Relaxed surfaces of LaAu7Zn5 (Imm2)

Miller indices refer to the conventional cell with roughly a = 5.4 Å, b = 9.5 Å, c = 9.2 Å. A slab's termination, or an adsorbate's site, needn't be the most stable one. Unless it was free, the lattice is the bulk crystal's, which may come from another functional.

A (010) slab with Au2Zn14 beyond the crystal's formula (Au30La4Zn34), relaxed in r2SCAN:
68
Lattice="9.1462 0 0 0 10.4993 0 0 0 26.8744" pbc="T T F"
Zn 9.077 5.251 8.141
Au 9.1 10.498 8.214
Au 4.506 2.605 8.513
Au 4.506 7.894 8.508
Zn 4.501 0 8.731
Zn 2.213 1.315 8.731
Zn 6.809 1.309 8.688
Zn 6.744 3.97 8.724
Zn 4.494 5.249 8.66
Zn 6.744 6.53 8.723
Zn 2.212 9.185 8.732
Zn 6.81 9.19 8.686
Zn 2.257 3.968 8.797
Zn 2.257 6.531 8.8
Au 9.027 2.762 9.028
Au 9.025 7.737 9.039
Zn 6.892 2.627 11.04
Zn 6.884 7.872 11.043
Au 6.038 0.003 11.079
Au 1.958 2.613 11.117
Au 6.032 5.246 11.098
Au 1.963 7.886 11.118
La 9.139 10.498 11.117
Au 3.157 0.002 11.169
Au 3.155 5.247 11.187
La 9.145 5.25 11.156
Au 4.503 2.625 12.494
Au 4.508 7.876 12.488
Au 8.9 2.616 12.958
Au 8.903 7.881 12.954
Zn 6.68 1.289 13.389
Zn 6.684 3.959 13.394
Zn 6.688 6.543 13.396
Zn 6.686 9.208 13.391
Zn 2.115 1.332 13.478
Zn 2.11 3.915 13.48
Zn 2.107 6.585 13.485
Zn 2.113 9.166 13.483
Au 4.327 5.258 13.917
Au 4.33 10.492 13.92
Au 9.076 5.25 14.381
Au 9.081 10.498 14.386
La 4.572 2.625 15.718
Au 7.729 2.628 15.687
Au 7.73 7.872 15.705
Zn 2.311 0.003 15.832
Au 1.459 2.628 15.777
Zn 2.319 5.248 15.834
Au 6.531 5.261 15.758
Au 1.465 7.871 15.796
La 4.566 7.876 15.757
Au 6.537 10.488 15.757
Au 4.452 0.137 17.836
Au 4.454 5.113 17.847
Zn 6.83 1.343 18.075
Zn 6.83 3.906 18.077
Zn 6.786 6.56 18.144
Zn 9.074 7.874 18.144
Zn 6.785 9.189 18.143
Zn 2.171 1.345 18.152
Zn 9.068 2.625 18.214
Zn 2.171 3.904 18.15
Zn 2.236 6.566 18.186
Zn 2.236 9.184 18.189
Au 9.079 5.269 18.361
Au 9.079 10.48 18.366
Zn 4.504 2.624 18.733
Au 4.526 7.876 18.66

A (010) slab with Au6Zn8 beyond the crystal's formula (Au34La4Zn28), relaxed in r2SCAN:
66
Lattice="9.1462 0 0 0 10.4993 0 0 0 26.8744" pbc="T T F"
Au 9.099 5.256 8.133
Au 9.111 0.012 8.161
Au 4.489 0.016 8.73
Zn 6.728 1.322 8.693
Zn 2.188 3.949 8.738
Zn 6.796 3.986 8.685
Zn 6.794 6.523 8.683
Zn 2.19 6.554 8.721
Zn 2.266 9.193 8.75
Zn 6.726 9.2 8.682
Zn 2.266 1.333 8.776
Au 8.996 7.92 9.135
Au 8.996 2.596 9.168
Au 4.532 7.65 9.32
Au 4.535 2.878 9.362
Au 3.222 5.251 10.876
Zn 6.867 2.628 11.035
Au 6.059 5.245 11.003
Zn 6.837 7.88 11.011
La 9.128 0.016 11.138
La 0.02 5.242 11.11
Au 2.032 7.861 11.1
Au 6.06 0.016 11.17
Au 1.997 2.653 11.15
Au 3.108 0.017 11.283
Au 4.514 2.602 12.53
Au 4.515 7.889 12.507
Au 8.914 7.858 12.858
Au 8.912 2.65 13.014
Zn 6.675 6.537 13.346
Zn 6.727 1.303 13.427
Zn 6.696 3.965 13.353
Zn 2.154 6.571 13.447
Zn 6.698 9.203 13.401
Zn 2.102 1.338 13.529
Zn 2.123 3.91 13.521
Zn 2.125 9.171 13.474
Au 4.339 5.225 13.86
Au 4.341 0.016 14.016
Au 9.087 5.273 14.344
Au 9.088 10.484 14.367
Au 7.681 7.857 15.592
Au 6.571 5.221 15.724
Au 1.487 7.858 15.704
La 4.555 7.858 15.736
Au 6.605 0.013 15.775
La 4.593 2.632 15.765
Zn 2.294 5.247 15.839
Au 1.486 2.629 15.871
Zn 2.264 10.494 15.864
Au 7.795 2.624 15.999
Au 9.108 4.997 17.512
Au 9.105 0.225 17.554
Au 4.423 5.278 17.707
Au 4.423 10.454 17.739
Zn 6.761 3.926 18.136
Zn 6.839 6.542 18.098
Au 9.062 7.859 18.144
Zn 6.839 9.181 18.125
Zn 6.763 1.32 18.153
Zn 2.221 1.351 18.191
Zn 2.223 3.888 18.19
Zn 2.155 6.553 18.182
Zn 2.153 9.174 18.192
Au 4.526 2.619 18.742
Au 4.537 7.863 18.714

A (010) slab with Au6Zn10 beyond the crystal's formula (Au34La4Zn30), relaxed in r2SCAN:
68
Lattice="9.1462 0 0 0 10.4993 0 0 0 26.8744" pbc="T T F"
Zn 9.062 5.251 8.068
Au 9.087 10.497 8.164
Au 4.474 5.243 8.631
Au 4.477 0.012 8.678
Zn 2.198 1.311 8.678
Zn 6.807 1.298 8.671
Zn 2.231 3.965 8.728
Zn 6.753 3.972 8.685
Zn 2.231 6.529 8.725
Zn 6.753 6.521 8.68
Zn 2.201 9.194 8.674
Zn 6.806 9.206 8.663
Au 9.032 2.762 8.91
Au 9.031 7.736 8.92
Au 4.54 7.883 9.258
Au 4.542 2.622 9.354
Zn 6.843 2.628 11.02
Au 2.015 7.884 11.042
Zn 6.829 7.869 11.007
Au 6.075 0.003 11.148
La 9.142 0 11.098
Au 1.998 2.615 11.051
La 9.136 5.249 11.136
Au 6.06 5.244 11.155
Au 3.126 0.003 11.286
Au 3.119 5.246 11.278
Au 4.503 2.623 12.524
Au 4.507 7.878 12.508
Au 8.913 2.614 12.835
Au 8.916 7.883 12.819
Zn 6.69 1.291 13.416
Zn 6.692 3.957 13.414
Zn 6.693 6.546 13.407
Zn 6.691 9.204 13.41
Zn 2.12 1.329 13.467
Zn 2.119 3.917 13.461
Zn 2.116 6.583 13.458
Zn 2.118 9.17 13.465
Au 4.339 5.26 14.039
Au 4.343 10.49 14.056
Au 9.076 5.252 14.351
Au 9.08 10.496 14.366
Au 7.692 2.629 15.597
Au 7.699 7.871 15.589
Au 1.487 2.631 15.719
La 4.563 2.626 15.739
Au 1.502 7.871 15.726
Au 6.571 5.26 15.823
La 4.569 7.875 15.776
Au 6.588 10.49 15.833
Zn 2.256 0.005 15.867
Zn 2.27 5.247 15.854
Au 9.115 5.253 17.52
Au 9.113 10.491 17.616
Au 4.458 0.138 17.954
Au 4.459 5.112 17.965
Zn 6.804 1.345 18.149
Zn 6.804 3.909 18.146
Zn 2.18 1.353 18.194
Au 9.047 2.632 18.244
Zn 2.18 3.902 18.189
Zn 2.234 6.577 18.203
Zn 6.771 6.563 18.196
Au 9.05 7.863 18.196
Zn 2.233 9.168 18.211
Zn 6.774 9.179 18.2
Au 4.514 7.876 18.71
Zn 4.489 2.624 18.806
